Relaxed structures from a DFT study of the step N-H* + MoF6 → N-MoF5* + HF on β-Si3N4(0001) with 6.0 NH2 and 6.0 NH per nm²

They can include metastable forms, forms that only their symmetry keeps from distorting, and reference structures, such as a clean host or a free molecule. Many lattices were held, and may come from another functional. Learned potentials proposed many of the starting structures, and made any amorphous part.

A slab (5 F, 44 H, 1 Mo, 69 N and 45 Si atoms), relaxed in r2SCAN+rVV10 with the first 60 atoms held:
164
Lattice="13.1581 0 0 -6.5791 11.3953 0 0 0 22" pbc="T T F"
H 10.907 0.976 4.75
H 6.859 1.361 4.75
H 1.971 1.461 4.75
H 4.328 4.775 4.75
H 0.28 5.159 4.75
H 8.55 5.26 4.75
H -2.251 8.573 4.75
H 6.859 8.958 4.75
H 1.971 9.058 4.75
H 4.546 1.866 5.11
H -0.657 2.727 5.11
H 9.268 3.005 5.109
H -2.033 5.664 5.11
H 5.922 6.525 5.11
H 2.69 6.803 5.109
H 4.546 9.463 5.11
H -0.657 10.323 5.11
H -3.89 10.602 5.109
N 8.772 0 5.947
Si 10.487 0.212 5.947
Si 7.731 1.378 5.947
Si 1.52 2.207 5.947
N -0.203 2.392 5.947
N 4.609 2.426 5.947
N 8.752 2.779 5.947
N 2.193 3.798 5.947
Si 3.908 4.011 5.947
Si 1.152 5.177 5.947
Si 8.099 6.006 5.947
N -1.97 6.225 5.947
N 6.376 6.19 5.947
N 2.173 6.577 5.947
N -4.386 7.597 5.947
Si -2.672 7.809 5.947
Si 7.731 8.975 5.947
Si 1.52 9.804 5.947
N -0.203 9.989 5.947
N 4.609 10.023 5.947
N -4.406 10.375 5.947
N 4.386 0 7.399
N 10.985 1.02 7.399
N 1.97 1.372 7.399
N 6.782 1.406 7.399
Si 5.059 1.591 7.399
Si -1.152 2.42 7.399
Si 9.251 3.586 7.399
N -2.193 3.798 7.399
N 4.406 4.818 7.399
N 0.203 5.205 7.399
N 8.549 5.171 7.399
Si -1.52 5.39 7.399
Si 5.427 6.218 7.399
Si 2.672 7.384 7.399
N 4.386 7.597 7.399
N -2.173 8.617 7.399
N 1.97 8.969 7.399
N 6.782 9.003 7.399
Si 5.059 9.188 7.399
Si -1.152 10.017 7.399
Si -3.908 11.183 7.399
Si 10.49 0.19 8.837
Si 1.517 2.209 8.849
N -0.212 2.408 8.849
N 4.613 2.41 8.847
Si 1.161 5.187 8.849
N -1.959 6.217 8.84
N 6.355 6.187 8.847
N 2.176 6.59 8.848
N -0.22 9.991 8.845
N 4.617 10.007 8.843
N -4.402 10.389 8.842
N 8.774 0.001 8.87
Si 7.737 1.391 8.856
N 8.763 2.793 8.85
N 2.195 3.796 8.876
Si 3.917 3.998 8.853
Si 8.081 6.008 8.855
N 8.77 7.596 8.872
Si -2.67 7.802 8.852
Si 7.735 8.984 8.854
Si 1.504 9.804 8.855
N 11.007 1.003 10.284
N 1.937 1.365 10.309
N 6.797 1.424 10.31
Si 5.08 1.586 10.311
Si -1.212 2.43 10.251
Si 9.227 3.613 10.316
N 4.4 4.8 10.307
N 0.211 5.186 10.302
N 8.524 5.183 10.311
Si -1.508 5.405 10.304
Si 5.411 6.202 10.312
Si 2.659 7.405 10.312
N -2.175 8.604 10.302
N 1.947 8.973 10.305
N 6.792 9.014 10.304
Si 5.075 9.174 10.305
Si -1.161 10.002 10.311
Si -3.906 11.182 10.306
N 4.387 0 10.396
N -2.203 3.815 10.392
N 4.379 7.591 10.396
Si 10.449 0.203 11.723
N -0.2 2.425 11.749
N 4.551 2.454 11.684
N 8.756 2.726 11.691
N 6.41 6.206 11.694
N -2.02 6.263 11.683
N 2.144 6.542 11.698
N -0.16 10 11.692
N 4.563 10.049 11.672
N -4.41 10.321 11.686
Si 7.722 1.367 11.785
Si 1.613 2.194 11.778
Si 3.894 4.029 11.776
Si 1.137 5.178 11.771
Si 8.106 6.01 11.787
Si -2.693 7.835 11.771
Si 7.708 8.962 11.783
Si 1.534 9.797 11.783
N 8.763 -0.001 11.865
N 2.174 3.798 11.9
N 8.762 7.601 11.914
H -0.395 3.303 12.288
H -0.635 1.709 12.371
H 4.265 1.832 12.437
H -2.46 5.628 12.354
H 2.873 6.537 12.412
H 6.06 6.868 12.388
H 4.194 9.431 12.395
H -3.654 10.266 12.371
H -0.504 10.654 12.396
H 9.383 2.844 12.485
N 11.028 1.028 13.11
N 0.096 4.992 13.121
N 6.768 1.274 13.21
N 2.015 1.35 13.199
N 4.296 4.922 13.186
N 8.69 5.219 13.187
N -2.267 8.738 13.172
N 6.723 8.896 13.189
N 2.124 9.039 13.202
H 1.752 0.375 13.255
H -0.624 5.674 13.307
H 6.168 2.055 13.438
H 5.269 5.13 13.36
H -1.292 8.928 13.353
H 6.127 9.677 13.43
H 8.44 4.281 13.457
H 1.786 8.131 13.481
H 7.311 0.996 14.023
H 0.443 4.564 13.968
H 3.823 4.637 14.033
H 8.853 5.79 14.004
H -2.755 8.485 14.021
H 7.196 8.562 14.019
H 2.255 9.659 13.995
H 1.777 1.831 14.06
F 9.99 2.944 14.653
Mo 11.049 1.374 14.844
F -0.573 2.49 14.809
F 9.476 0.326 15.065
F 5.598 11.321 15.263
F 10.865 1.64 16.728

A slab (5 F, 44 H, 1 Mo, 69 N and 45 Si atoms), relaxed in rev-vdW-DF2 with the first 60 atoms held:
164
Lattice="13.1581 0 0 -6.5791 11.3953 0 0 0 22" pbc="T T F"
H 10.907 0.976 4.75
H 6.859 1.361 4.75
H 1.971 1.461 4.75
H 4.328 4.775 4.75
H 0.28 5.159 4.75
H 8.55 5.26 4.75
H -2.251 8.573 4.75
H 6.859 8.958 4.75
H 1.971 9.058 4.75
H 4.546 1.866 5.11
H -0.657 2.727 5.11
H 9.268 3.005 5.109
H -2.033 5.664 5.11
H 5.922 6.525 5.11
H 2.69 6.803 5.109
H 4.546 9.463 5.11
H -0.657 10.323 5.11
H -3.89 10.602 5.109
N 8.772 0 5.947
Si 10.487 0.212 5.947
Si 7.731 1.378 5.947
Si 1.52 2.207 5.947
N -0.203 2.392 5.947
N 4.609 2.426 5.947
N 8.752 2.779 5.947
N 2.193 3.798 5.947
Si 3.908 4.011 5.947
Si 1.152 5.177 5.947
Si 8.099 6.006 5.947
N -1.97 6.225 5.947
N 6.376 6.19 5.947
N 2.173 6.577 5.947
N -4.386 7.597 5.947
Si -2.672 7.809 5.947
Si 7.731 8.975 5.947
Si 1.52 9.804 5.947
N -0.203 9.989 5.947
N 4.609 10.023 5.947
N -4.406 10.375 5.947
N 4.386 0 7.399
N 10.985 1.02 7.399
N 1.97 1.372 7.399
N 6.782 1.406 7.399
Si 5.059 1.591 7.399
Si -1.152 2.42 7.399
Si 9.251 3.586 7.399
N -2.193 3.798 7.399
N 4.406 4.818 7.399
N 0.203 5.205 7.399
N 8.549 5.171 7.399
Si -1.52 5.39 7.399
Si 5.427 6.218 7.399
Si 2.672 7.384 7.399
N 4.386 7.597 7.399
N -2.173 8.617 7.399
N 1.97 8.969 7.399
N 6.782 9.003 7.399
Si 5.059 9.188 7.399
Si -1.152 10.017 7.399
Si -3.908 11.183 7.399
N 8.773 0.001 8.889
Si 10.493 0.197 8.854
Si 7.73 1.389 8.872
Si 1.523 2.203 8.865
N -0.211 2.41 8.861
N 4.611 2.41 8.859
N 8.764 2.792 8.862
N 2.195 3.796 8.894
Si 3.92 4.005 8.869
Si 1.153 5.185 8.865
Si 8.085 6.002 8.871
N -1.961 6.217 8.853
N 6.356 6.187 8.859
N 2.176 6.589 8.86
N 8.77 7.596 8.891
Si -2.668 7.809 8.867
Si 7.728 8.983 8.87
Si 1.508 9.798 8.871
N -0.219 9.993 8.857
N 4.615 10.007 8.855
N -4.401 10.388 8.854
N 11.013 1.001 10.315
N 1.933 1.36 10.337
N 6.795 1.433 10.34
Si 5.072 1.593 10.336
Si -1.2 2.433 10.278
Si 9.225 3.603 10.341
N 4.405 4.798 10.337
N 0.209 5.189 10.332
N 8.518 5.178 10.34
Si -1.515 5.412 10.331
Si 5.42 6.205 10.338
Si 2.657 7.396 10.337
N -2.171 8.603 10.331
N 1.942 8.969 10.334
N 6.791 9.019 10.333
Si 5.068 9.181 10.331
Si -1.152 10.005 10.337
Si -3.909 11.172 10.332
N 4.387 0 10.42
N -2.203 3.816 10.417
N 4.379 7.591 10.418
N 4.547 2.449 11.731
N 8.762 2.725 11.737
N 6.404 6.209 11.743
N -2.021 6.258 11.731
N 2.15 6.547 11.745
N -0.166 10.002 11.74
N 4.564 10.044 11.72
N -4.406 10.323 11.734
Si 10.454 0.21 11.768
Si 7.712 1.367 11.83
Si 1.615 2.185 11.822
N -0.203 2.426 11.797
Si 3.897 4.036 11.82
Si 1.129 5.182 11.815
Si 8.107 6.001 11.83
Si -2.689 7.841 11.815
Si 7.699 8.963 11.827
Si 1.536 9.787 11.828
N 2.172 3.799 11.946
N 2.182 11.393 11.909
N 8.761 7.6 11.961
H -0.395 3.321 12.337
H -0.658 1.71 12.426
H -2.489 5.615 12.393
H 2.903 6.518 12.449
H 6.062 6.906 12.425
H 4.165 9.414 12.433
H -3.627 10.245 12.409
H -0.502 10.69 12.432
H 4.229 1.814 12.475
H 9.414 2.832 12.523
N 11.029 1.037 13.171
N 4.292 4.943 13.239
N 0.077 4.981 13.171
N 8.711 5.21 13.239
N -2.27 8.761 13.225
N 6.704 8.876 13.241
H 1.788 0.354 13.303
N 2.04 1.343 13.252
N 6.748 1.261 13.262
H -0.656 5.665 13.35
N 2.144 9.031 13.256
H 5.272 5.167 13.41
H -1.287 8.964 13.402
H 6.128 2.038 13.487
H 8.451 4.266 13.515
H 1.816 8.108 13.533
H 6.098 9.659 13.492
H 0.447 4.576 14.032
H 7.299 0.99 14.084
H 1.785 1.823 14.119
H 3.823 4.641 14.093
H 8.846 5.797 14.062
H -2.755 8.488 14.081
H 7.196 8.547 14.074
H 2.259 9.659 14.057
F 9.993 2.922 14.78
Mo 11.047 1.334 14.929
F -0.554 2.439 14.927
F 9.455 0.284 15.115
F 5.58 11.239 15.299
F 10.872 1.544 16.831

A slab (5 F, 44 H, 1 Mo, 69 N and 45 Si atoms), relaxed in PBEsol with the first 60 atoms held:
164
Lattice="13.1581 0 0 -6.5791 11.3953 0 0 0 22" pbc="T T F"
H 10.907 0.976 4.75
H 6.859 1.361 4.75
H 1.971 1.461 4.75
H 4.328 4.775 4.75
H 0.28 5.159 4.75
H 8.55 5.26 4.75
H -2.251 8.573 4.75
H 6.859 8.958 4.75
H 1.971 9.058 4.75
H 4.546 1.866 5.11
H -0.657 2.727 5.11
H 9.268 3.005 5.109
H -2.033 5.664 5.11
H 5.922 6.525 5.11
H 2.69 6.803 5.109
H 4.546 9.463 5.11
H -0.657 10.323 5.11
H -3.89 10.602 5.109
N 8.772 0 5.947
Si 10.487 0.212 5.947
Si 7.731 1.378 5.947
Si 1.52 2.207 5.947
N -0.203 2.392 5.947
N 4.609 2.426 5.947
N 8.752 2.779 5.947
N 2.193 3.798 5.947
Si 3.908 4.011 5.947
Si 1.152 5.177 5.947
Si 8.099 6.006 5.947
N -1.97 6.225 5.947
N 6.376 6.19 5.947
N 2.173 6.577 5.947
N -4.386 7.597 5.947
Si -2.672 7.809 5.947
Si 7.731 8.975 5.947
Si 1.52 9.804 5.947
N -0.203 9.989 5.947
N 4.609 10.023 5.947
N -4.406 10.375 5.947
N 4.386 0 7.399
N 10.985 1.02 7.399
N 1.97 1.372 7.399
N 6.782 1.406 7.399
Si 5.059 1.591 7.399
Si -1.152 2.42 7.399
Si 9.251 3.586 7.399
N -2.193 3.798 7.399
N 4.406 4.818 7.399
N 0.203 5.205 7.399
N 8.549 5.171 7.399
Si -1.52 5.39 7.399
Si 5.427 6.218 7.399
Si 2.672 7.384 7.399
N 4.386 7.597 7.399
N -2.173 8.617 7.399
N 1.97 8.969 7.399
N 6.782 9.003 7.399
Si 5.059 9.188 7.399
Si -1.152 10.017 7.399
Si -3.908 11.183 7.399
N -1.966 6.218 8.846
N 4.611 10.007 8.849
N -4.399 10.384 8.849
N 8.773 0.001 8.889
Si 10.492 0.198 8.851
Si 7.73 1.388 8.865
Si 1.523 2.203 8.86
N -0.208 2.412 8.856
N 4.608 2.41 8.854
N 8.764 2.788 8.856
N 2.195 3.796 8.893
Si 3.919 4.004 8.862
Si 1.154 5.184 8.858
Si 8.086 6.004 8.863
N 6.358 6.19 8.854
N 2.177 6.585 8.854
N 8.77 7.597 8.89
Si -2.668 7.81 8.861
Si 7.729 8.983 8.863
Si 1.509 9.799 8.864
N -0.216 9.997 8.851
N 11.019 1.004 10.305
N 1.93 1.352 10.325
N 6.791 1.438 10.326
Si 5.067 1.593 10.329
Si -1.196 2.437 10.272
Si 9.227 3.598 10.33
N 4.415 4.796 10.324
N 0.201 5.197 10.315
N 8.516 5.171 10.325
Si -1.523 5.41 10.321
Si 5.423 6.208 10.33
Si 2.658 7.389 10.331
N -2.159 8.605 10.317
N 1.94 8.96 10.32
N 6.785 9.023 10.318
Si 5.061 9.178 10.321
Si -1.147 10.012 10.329
Si -3.906 11.168 10.324
N 4.387 0.001 10.414
N 10.953 3.815 10.407
N 4.378 7.588 10.411
N 4.533 2.442 11.725
N 8.765 2.719 11.725
N 6.408 6.226 11.735
N -2.039 6.25 11.721
N 2.16 6.53 11.737
N -0.155 10.026 11.728
N 4.545 10.033 11.707
N -4.392 10.309 11.725
Si 10.463 0.212 11.755
Si 7.715 1.362 11.805
Si 1.599 2.183 11.802
N -0.206 2.437 11.785
Si 3.886 4.032 11.795
Si 1.128 5.172 11.787
Si 8.11 6.003 11.804
Si -2.691 7.842 11.79
Si 7.701 8.957 11.8
Si 1.546 9.795 11.801
N 8.77 0.002 11.903
N 2.166 3.793 11.93
N 8.762 7.599 11.947
H -0.366 3.364 12.312
H -2.588 5.618 12.343
H -0.7 1.746 12.432
H 4.114 1.805 12.422
H 2.956 6.413 12.396
H 6.119 6.995 12.373
H 4.048 9.409 12.373
H -3.58 10.157 12.36
H -0.442 10.784 12.38
H 9.447 2.783 12.494
N 0.037 4.952 13.103
H 1.869 0.308 13.162
N 11.057 1.032 13.151
N 6.721 1.238 13.207
N 2.055 1.317 13.2
N 4.287 4.982 13.176
N 8.745 5.202 13.189
H -0.737 5.615 13.193
N -2.263 8.798 13.162
N 6.676 8.853 13.183
N 2.18 9.017 13.199
H -1.281 9.076 13.241
H 5.265 5.275 13.252
H 5.984 9.591 13.334
H 6.038 1.98 13.369
H 8.522 4.236 13.424
H 1.911 8.058 13.412
H 0.382 4.609 14.001
H 8.829 5.768 14.034
H 2.256 9.612 14.03
H 7.252 1.018 14.056
H 1.757 1.724 14.091
H 3.908 4.662 14.068
H -2.656 8.503 14.057
H 7.158 8.632 14.056
F 9.987 2.93 14.693
Mo 11.039 1.359 14.905
F -0.575 2.456 14.913
F 9.462 0.316 15.085
F 5.548 11.293 15.354
F 10.808 1.642 16.778
